Relaxed structures: β-Al0.25Ga1.75O3/β-Al1.5In0.5O3 on β-Ga2O3(−201)

Each layer is strained to the substrate's lattice, and an alloy is one ordered cell. In a superlattice, the layers' middles were held while the interfaces relaxed.

A superlattice of the two layers (Al21Ga21In6O72), relaxed in r2SCAN:
120
Lattice="14.7367 0 0 0 3.039 0 5.8529 0 28.0109" pbc="T T T"
O 3.292 0 0.929
O 13.171 0 0.941
O 5.601 1.52 0.896
O 10.797 1.52 1.055
O 0.955 1.52 1.209
O 8.028 0 1.306
Ga 14.809 0 1.757
Ga 7.172 1.52 1.849
Ga 3.452 0 2.798
Ga 10.785 1.52 2.913
O 9.89 0 3.45
O 2.616 1.52 3.425
O 5.137 0 3.579
O 14.875 0 3.633
O 7.525 1.52 3.687
O 12.455 1.52 3.65
Ga 13.126 0 4.646
Ga 5.789 1.52 4.638
Al 8.466 0 4.663
Ga 1.098 1.52 4.674
O 6.802 0 5.644
O 9.116 1.52 5.612
O 1.778 0 5.67
O 14.087 1.52 5.677
O 11.626 0 5.886
O 4.312 1.52 5.873
Ga 3.44 0 6.439
Ga 10.753 1.52 6.447
Ga 6.898 0 7.509
Ga 14.191 1.52 7.543
O 13.325 0 8.118
O 6.03 1.52 8.075
O 3.56 0 8.299
O 8.568 0 8.273
O 10.974 1.52 8.31
O 15.87 1.52 8.289
Al 11.881 0 9.309
Ga 16.543 0 9.298
Ga 4.546 1.52 9.312
Ga 9.234 1.52 9.289
O 12.528 1.52 10.246
O 10.222 0 10.307
O 2.809 1.52 10.282
O 5.206 0 10.359
O 7.726 1.52 10.517
O 15.069 0 10.562
Ga 6.884 0 11.141
Ga 14.156 1.52 11.064
Ga 3.092 1.52 12.114
Ga 10.26 0 12.183
O 16.987 0 12.668
O 9.385 1.52 12.733
O 14.213 1.52 12.92
O 7.084 0 13
O 11.885 0 13.014
O 4.696 1.52 12.994
Ga 5.343 0 14.002
In 15.336 0 13.976
Al 8.031 1.52 14.011
Ga 12.523 1.52 14.044
O 8.714 0 14.938
O 6.347 1.52 14.995
O 13.474 0 15.117
O 16.123 1.52 15.141
O 11.024 1.52 15.248
O 3.805 0 15.286
Al 10.289 0 15.779
Al 17.725 1.52 15.774
Al 6.419 1.52 16.772
Al 13.696 0 16.91
O 5.669 0 17.293
O 12.936 1.52 17.387
O 8.007 1.52 17.464
O 10.618 0 17.556
O 17.588 1.52 17.558
O 15.249 0 17.753
In 3.966 0 18.619
Al 11.563 1.52 18.609
In 8.742 0 18.668
Al 15.913 1.52 18.677
O 12.225 0 19.554
O 16.838 0 19.745
O 9.912 1.52 19.687
O 4.717 1.52 19.799
O 14.524 1.52 19.909
O 7.071 0 20.036
Al 13.78 0 20.426
Al 6.281 1.52 20.513
Al 17.109 0 21.544
Al 9.871 1.52 21.456
O 9.081 0 21.934
O 16.364 1.52 22.06
O 14.051 0 22.224
O 11.434 1.52 22.171
O 6.24 1.52 22.283
O 18.664 0 22.415
In 7.413 0 23.308
Al 14.976 1.52 23.3
In 12.186 0 23.35
Al 19.326 1.52 23.361
O 15.639 0 24.223
O 5.536 0 24.418
O 13.284 1.52 24.433
O 8.149 1.52 24.513
O 17.953 1.52 24.589
O 10.479 0 24.671
Al 17.193 0 25.069
Al 9.739 1.52 25.207
Al 5.874 0 26.198
Al 13.11 1.52 26.223
O 12.283 0 26.721
O 19.871 1.52 26.73
O 14.719 1.52 26.845
O 17.402 0 26.866
O 7.465 0 27.022
O 9.856 1.52 26.985
Al 8.163 1.52 27.943
Ga 18.364 1.52 27.942
Al 10.81 0 27.967
In 15.527 0 27.998
